Relaxed crystal structures

Sr2ZnO2I2 (I4/mmm), relaxed in r2SCAN+rVV10:
{"group": "I4/mmm", "cell": {"a": 4.115, "c": 19.239}, "sites": [["Sr", "4e", 0, 0, 0.4168], ["Zn", "2a", 0, 0, 0], ["O", "4c", 0, 0.5, 0], ["I", "4e", 0, 0, 0.1697]]}

Sr3Zn2O4I2 (I4/mmm), relaxed in r2SCAN+rVV10:
{"group": "I4/mmm", "cell": {"a": 4.079, "c": 26.057}, "sites": [["Sr", "2b", 0, 0, 0.5], ["Sr", "4e", 0, 0, 0.3749], ["Zn", "4e", 0, 0, 0.0685], ["O", "8g", 0, 0.5, 0.0652], ["I", "4e", 0, 0, 0.1902]]}

Sr2Zn2O(BO3)2 (P312), relaxed in r2SCAN+rVV10:
{"group": "P312", "cell": {"a": 4.975, "c": 8.079}, "sites": [["Sr", "1e", "2/3", "1/3", 0], ["Sr", "1f", "2/3", "1/3", 0.5], ["Zn", "2g", 0, 0, 0.2317], ["B", "2h", "1/3", "2/3", 0.2823], ["O", "1a", 0, 0, 0], ["O", "6l", 0.3591, 0.4042, 0.2832]]}

Sr2Zn2O(BO3)2 (P-3), relaxed in r2SCAN+rVV10:
{"group": "P-3", "cell": {"a": 5.235, "c": 7.224}, "sites": [["Sr", "2d", "2/3", "1/3", 0.1327], ["Zn", "2c", 0, 0, 0.272], ["B", "2d", "1/3", "2/3", 0.3184], ["O", "1a", 0, 0, 0], ["O", "6g", 0.3239, 0.3999, 0.3069]]}

Sr2ZnO2I2 (P-3m1), relaxed in r2SCAN+rVV10:
{"group": "P-3m1", "cell": {"a": 4.167, "c": 13.31}, "sites": [["Zn", "1a", 0, 0, 0], ["O", "2c", 0, 0, 0.1311], ["Sr", "2d", "1/3", "2/3", 0.2107], ["I", "2d", "2/3", "1/3", 0.3686]]}

SrZnB4 (Cmmm), relaxed in r2SCAN+rVV10:
{"group": "Cmmm", "cell": {"a": 7.578, "b": 9.669, "c": 3.674}, "sites": [["Sr", "4i", 0, 0.3024, 0], ["Zn", "4g", 0.1784, 0, 0], ["B", "4j", 0, 0.0898, 0.5], ["B", "4h", 0.3653, 0, 0.5], ["B", "8q", 0.2195, 0.1554, 0.5]]}

Sr2ZnO2I2 (Cmce), relaxed in r2SCAN+rVV10:
{"group": "Cmce", "cell": {"a": 19.22, "b": 5.844, "c": 5.844}, "sites": [["Sr", "8d", 0.4166, 0, 0], ["Zn", "4a", 0, 0, 0], ["O", "8f", 0, 0.2331, 0.2331], ["I", "8d", 0.17, 0, 0]]}
